Relaxed surfaces of Au3SbSn2 (P63/mmc)

Miller indices refer to the conventional cell with roughly a = 4.3 Å, c = 16.7 Å. A slab's termination, or an adsorbate's site, needn't be the most stable one. Unless it was free, the lattice is the bulk crystal's, which may come from another functional.

A (0001) slab (12 Au, 4 Sb and 8 Sn atoms), relaxed in r2SCAN+rVV10 with the first 8 atoms held:
24
Lattice="4.3656 0 0 0 7.5614 0 0 0 29.5466" pbc="T T F"
Sn 2.183 1.26 12.685
Sn 0 5.041 12.685
Au 0 0 14.072
Au 2.183 3.781 14.072
Sb 0 2.52 15.475
Sb 2.183 6.301 15.475
Au 0 0 16.877
Au 2.183 3.781 16.877
Sb 2.183 1.281 7.31
Sb 4.362 5.062 7.312
Au 0 0.024 8.45
Au 2.179 3.803 8.451
Sn 4.363 2.537 9.795
Sn 2.183 6.318 9.795
Au 0 0.001 11.301
Au 2.182 3.784 11.301
Sn 2.183 1.256 18.302
Sn 4.365 5.036 18.302
Au 2.18 3.78 19.678
Au 0.002 7.56 19.678
Au 4.362 2.521 20.91
Au 2.187 6.302 20.911
Sn 2.179 1.261 21.861
Sn 0.004 5.042 21.86

A (0001) slab (12 Au, 4 Sb and 8 Sn atoms), relaxed in r2SCAN+rVV10:
24
Lattice="4.3656 0 0 0 7.5614 0 0 0 30.9491" pbc="T T F"
Sb 2.183 1.262 7.209
Au 0 0.144 8.452
Au 2.183 3.531 8.616
Sn 2.183 6.284 9.559
Sn 0 2.519 10.011
Au 0 7.438 11.243
Au 2.183 3.956 11.359
Sn 2.183 1.246 12.555
Sn 0 5.077 12.733
Au 0 0.038 14.039
Au 2.183 3.781 14.098
Sb 0 2.533 15.428
Sb 2.183 6.314 15.521
Au 0 0 16.851
Au 2.183 3.818 16.91
Sn 2.183 1.297 18.216
Sn 0 5.027 18.394
Au 0 0.175 19.59
Au 2.183 3.657 19.706
Sn 2.183 6.3 20.939
Sn 0 2.503 21.39
Au 0 7.311 22.333
Au 2.183 3.925 22.497
Sb 0 5.042 23.74

A (10-10) slab (18 Au, 6 Sb and 12 Sn atoms), relaxed in r2SCAN+rVV10:
36
Lattice="4.3656 0 0 0 16.6691 0 0 0 24.3619" pbc="T T F"
Sn 0 1.426 7.326
Sn 0 6.908 7.326
Sb 0 12.502 7.303
Au 2.183 11.104 8.44
Au 2.183 13.9 8.44
Au 2.183 0.014 8.5
Au 2.183 2.763 8.511
Au 2.183 5.571 8.511
Au 2.183 8.321 8.5
Sb 0 4.167 9.54
Sn 0 9.735 9.497
Sn 0 15.268 9.497
Sn 2.183 1.389 11.044
Sn 2.183 6.946 11.044
Sb 2.183 12.502 11.026
Au 0 11.092 12.114
Au 0 13.912 12.114
Au 0 0 12.181
Au 0 2.757 12.248
Au 0 5.577 12.248
Au 0 8.335 12.181
Sb 2.183 4.167 13.336
Sn 2.183 9.723 13.318
Sn 2.183 15.28 13.318
Sb 0 12.502 14.822
Sn 0 1.401 14.865
Sn 0 6.934 14.865
Au 2.183 2.769 15.921
Au 2.183 5.565 15.921
Au 2.183 8.348 15.862
Au 2.183 11.098 15.851
Au 2.183 13.906 15.851
Au 2.183 16.655 15.862
Sn 0 9.761 17.036
Sn 0 15.243 17.036
Sb 0 4.167 17.059

A (10-12) slab (18 Au, 6 Sb and 12 Sn atoms), relaxed in r2SCAN+rVV10:
36
Lattice="4.3656 0 0 0 18.3039 0 0 0 24.6" pbc="T T F"
Sn 0 4.735 7.559
Au 2.183 2.992 8.144
Sb 0 9.503 8.25
Sb 0 1.492 8.529
Sn 2.183 16.772 8.557
Au 0 14.959 9.088
Au 2.183 5.639 9.154
Au 0 11.942 9.173
Au 2.183 8.394 9.372
Sn 2.183 13.5 9.545
Sn 0 6.92 10.331
Au 0 17.469 10.258
Au 2.183 10.854 10.75
Sn 2.183 3.467 10.871
Au 0 1.77 11.446
Sb 2.183 18.231 11.867
Sn 0 15.42 12.178
Au 0 4.467 12.3
Au 2.183 13.618 12.3
Sn 0 11.817 12.422
Sb 2.183 9.006 12.733
Au 0 7.164 13.154
Sn 2.183 5.466 13.729
Au 2.183 16.383 13.85
Sn 0 2.013 14.269
Au 0 9.768 14.342
Sn 2.183 13.737 15.055
Au 2.183 0.539 15.228
Au 2.183 3.294 15.446
Au 0 15.295 15.427
Au 0 12.278 15.512
Sn 2.183 10.465 16.043
Sb 0 7.441 16.071
Sb 0 17.734 16.35
Au 2.183 5.941 16.456
Sn 0 4.198 17.041

A (10-16) slab (30 Au, 10 Sb and 20 Sn atoms), relaxed in r2SCAN+rVV10:
60
Lattice="4.3656 0 0 0 28.1502 0 0 0 23.9989" pbc="T T F"
Sn 2.183 27.271 6.76
Sn 2.183 19.991 6.993
Sb 2.183 16.741 7.106
Au 0 0.713 7.382
Sn 2.183 7.896 7.441
Au 0 18.343 7.463
Sb 2.183 2.508 7.719
Au 2.183 5.194 7.907
Au 0 9.48 7.984
Au 2.183 14.043 7.981
Sn 2.183 11.389 8.223
Au 2.183 22.295 8.377
Au 2.183 25.402 8.854
Sn 0 23.736 9.094
Au 0 20.62 9.318
Au 0 2.468 9.584
Sn 0 5.328 9.631
Sb 0 27.127 9.554
Sb 0 14.22 9.728
Au 2.183 16.178 9.843
Au 0 11.443 10.09
Au 2.183 7.074 10.197
Sn 0 17.974 10.189
Sn 0 8.717 10.733
Sn 2.183 1.913 11.254
Sn 2.183 20.675 11.298
Au 2.183 27.137 11.373
Au 0 22.488 11.59
Au 0 3.777 11.999
Sb 2.183 11.369 11.969
Au 2.183 17.853 11.999
Sb 2.183 24.336 12.03
Au 0 13.217 12.409
Au 2.183 8.568 12.626
Sn 2.183 5.642 12.744
Sn 2.183 15.03 12.701
Sn 0 26.989 13.266
Au 2.183 0.481 13.802
Sn 0 17.731 13.81
Au 0 24.262 13.909
Au 2.183 19.527 14.156
Sb 0 21.485 14.271
Sn 0 2.227 14.368
Au 0 5.087 14.415
Sb 0 8.578 14.444
Au 0 15.085 14.681
Sn 0 11.969 14.905
Au 2.183 10.303 15.145
Au 2.183 13.411 15.621
Sn 2.183 24.316 15.776
Au 2.183 21.662 16.018
Au 0 26.225 16.015
Au 2.183 2.361 16.092
Sb 2.183 5.046 16.28
Au 0 17.362 16.536
Au 0 6.842 16.617
Sn 2.183 27.809 16.558
Sb 2.183 18.965 16.893
Sn 2.183 15.714 17.006
Sn 2.183 8.434 17.239

A (10-13) slab (48 Au, 16 Sb and 32 Sn atoms), relaxed in r2SCAN+rVV10:
96
Lattice="8.7312 0 0 2.1828 20.1619 0 0 0 26.783" pbc="T T F"
Au 2.182 13.24 7.787
Au 6.526 13.253 7.78
Au 8.735 6.36 7.968
Sn 8.742 3.762 8.324
Sn 4.384 3.965 8.442
Sb 2.197 10.686 8.373
Sb 6.542 10.699 8.387
Sb 8.76 0.442 8.544
Sn 4.334 17.703 8.478
Sn 8.728 17.664 8.46
Au 4.37 8.977 8.679
Au 2.177 2.122 8.849
Au 6.59 2.108 8.842
Au 8.741 8.989 8.773
Au 2.189 15.853 8.761
Au 6.524 15.877 8.758
Sb 4.378 0.569 8.981
Sn 2.341 7.233 8.982
Sn 6.402 7.237 8.984
Sn 8.717 14.159 9.031
Sn 4.359 14.135 9.095
Au 2.243 4.659 10.179
Au 6.521 4.658 10.176
Au 4.376 11.427 10.244
Au 8.712 11.397 10.261
Au 2.155 18.135 10.341
Au 6.535 18.166 10.337
Au 8.73 0.569 11.318
Sn 2.226 2.229 11.635
Sn 6.496 2.222 11.627
Sb 8.734 8.764 11.618
Sb 4.373 8.906 11.644
Sn 2.182 15.609 11.634
Sn 6.542 15.651 11.64
Au 2.204 6.96 11.845
Au 6.543 6.966 11.844
Au 8.727 13.744 11.815
Au 4.356 0.42 11.855
Au 4.365 13.732 11.893
Sn 8.742 5.091 11.955
Sn 4.38 5.162 11.985
Sn 2.179 11.852 12.009
Sn 6.548 11.864 12.049
Sb 4.333 18.667 12.033
Sb 8.735 18.656 12.038
Au 8.725 2.489 13.357
Au 4.371 2.785 13.426
Au 2.178 9.329 13.397
Au 6.561 9.344 13.404
Au 4.371 16.107 13.386
Au 8.719 16.092 13.379
Sb 2.216 6.769 14.75
Sb 6.545 6.78 14.745
Sn 8.732 13.572 14.734
Sn 8.717 0.112 14.798
Sn 4.355 0.183 14.828
Sn 4.369 13.584 14.774
Au 8.741 4.854 14.928
Au 2.183 11.704 14.889
Au 4.344 18.476 14.938
Au 8.737 18.47 14.939
Au 6.553 11.692 14.968
Sn 2.139 3.045 15.148
Sn 4.367 9.827 15.149
Sn 8.738 9.785 15.143
Sb 2.175 16.53 15.139
Sn 6.601 3.052 15.156
Sb 6.546 16.672 15.165
Au 4.366 4.705 15.465
Au 4.394 7.301 16.442
Au 8.745 7.27 16.446
Au 2.172 14.009 16.539
Au 6.568 14.039 16.522
Au 2.122 0.615 16.604
Au 6.575 0.616 16.607
Sn 2.19 11.301 17.688
Sb 8.719 4.705 17.802
Sn 6.562 11.277 17.752
Sn 4.208 18.203 17.801
Sn 8.878 18.199 17.799
Au 2.188 3.152 17.934
Au 6.507 3.166 17.94
Au 4.359 9.583 18.022
Au 8.756 9.559 18.025
Au 6.538 16.447 18.01
Au 2.178 16.459 18.104
Sb 4.337 4.832 18.239
Sn 8.713 1.309 18.341
Sn 2.215 7.733 18.305
Sn 6.552 7.772 18.323
Sb 8.738 14.737 18.396
Sb 4.351 14.75 18.41
Sn 4.354 1.512 18.459
Au 6.544 19.076 18.815
Au 4.367 12.196 18.996
Au 8.753 12.183 19.003

A (20-21) slab (36 Au, 12 Sb and 24 Sn atoms), relaxed in r2SCAN+rVV10 with the first 29 atoms held:
72
Lattice="4.3656 0 0 2.1828 33.5519 0 0 0 27.1151" pbc="T T F"
Au 2.183 27.166 11.366
Sn 2.183 6.202 11.525
Au 2.183 29.953 11.682
Sb 4.366 20.136 11.837
Au 2.183 32.7 11.994
Sb 2.183 11.712 12.15
Au 4.366 1.895 12.305
Sn 4.366 25.646 12.462
Au 4.366 4.682 12.621
Sn 2.183 17.222 12.775
Au 4.366 7.429 12.933
Sn 4.366 31.189 13.09
Au 4.366 10.177 13.244
Sn 2.183 22.765 13.404
Au 4.366 12.964 13.56
Sb 2.183 3.147 13.715
Au 4.366 15.711 13.872
Sb 2.183 28.275 14.028
Au 4.366 18.458 14.183
Sn 2.183 8.657 14.34
Au 4.366 21.245 14.499
Sn 4.366 0.233 14.653
Au 4.366 23.992 14.811
Sn 2.183 14.2 14.969
Au 4.366 26.74 15.123
Sn 4.366 5.776 15.282
Au 4.366 29.527 15.439
Sb 2.183 19.71 15.594
Au 4.366 32.274 15.75
Sn 4.366 1.177 7.281
Sn 4.366 6.629 7.874
Au 4.366 33.234 8.299
Sb 4.366 12.15 8.537
Au 2.183 2.398 8.595
Au 4.366 30.47 8.59
Au 2.183 5.153 8.868
Au 2.183 7.884 9.201
Sn 4.366 17.717 9.172
Sn 2.183 31.831 9.332
Au 2.183 10.625 9.501
Sb 4.366 3.663 9.815
Au 2.183 13.422 9.816
Sn 4.366 23.147 9.831
Au 2.183 16.168 10.135
Sb 4.366 28.495 10.301
Sn 4.366 9.133 10.446
Au 2.183 18.91 10.504
Au 2.183 21.653 10.814
Sn 2.183 0.718 10.971
Sn 4.366 14.649 11.067
Au 2.183 24.431 11.154
Au 2.183 1.456 15.968
Sb 4.366 11.255 16.078
Sn 2.183 25.216 16.084
Au 2.183 4.27 16.331
Au 2.183 6.993 16.612
Sn 4.366 16.806 16.678
Sn 2.183 30.799 16.801
Au 2.183 9.741 16.984
Sb 4.366 2.713 17.267
Au 2.183 12.531 17.287
Sn 4.366 22.292 17.293
Au 2.183 15.29 17.585
Sb 4.366 27.83 17.817
Sn 4.366 8.244 17.945
Au 2.183 18.036 17.945
Au 2.183 20.839 18.252
Au 2.183 23.621 18.445
Sn 4.366 13.758 18.584
Au 2.183 26.446 18.552
Sb 4.366 19.323 19.21
Sn 4.366 25.006 19.658
